Relaxed surfaces of ZrSc11Co7B16 (P6/mmm)

Miller indices refer to the conventional cell with roughly a = 6.4 Å, c = 11.5 Å. A slab's termination, or an adsorbate's site, needn't be the most stable one. Unless it was free, the lattice is the bulk crystal's, which may come from another functional.

A (0001) slab (16 B, 7 Co, 11 Sc and 1 Zr atoms, net moment 10.9 μB), relaxed in r2SCAN with the first 12 atoms held:
35
Lattice="6.3765 0 0 -3.1882 5.5222 0 0 0 24.2983" pbc="T T F"
Zr 0 0 11.025
Sc 3.188 0 11.025
Sc -1.594 2.761 11.025
Sc 1.594 2.761 11.025
B 1.603 0.925 12.792
B 4.774 0.925 12.792
B 3.188 1.841 12.783
B 0 1.851 12.792
B 0 3.681 12.783
B 3.188 3.671 12.792
B -1.585 4.597 12.792
B 1.585 4.597 12.792
Sc 3.188 0 7.545
Sc -1.594 2.761 7.545
Sc 1.594 2.761 7.545
Sc 0 0 7.571
B 3.188 1.841 9.244
B 0 3.681 9.244
B 1.596 0.921 9.251
B 4.781 0.921 9.251
B 0 1.842 9.251
B 3.188 3.68 9.251
B -1.593 4.601 9.251
B 1.593 4.601 9.251
Sc 3.188 0 14.5
Sc -1.594 2.761 14.5
Sc 1.594 2.761 14.5
Sc 0 0 14.648
Co 2.004 1.157 16.68
Co 4.372 1.157 16.68
Co 0 2.314 16.68
Co 3.188 3.208 16.68
Co -1.184 4.365 16.68
Co 1.184 4.365 16.68
Co 0 0 17.309
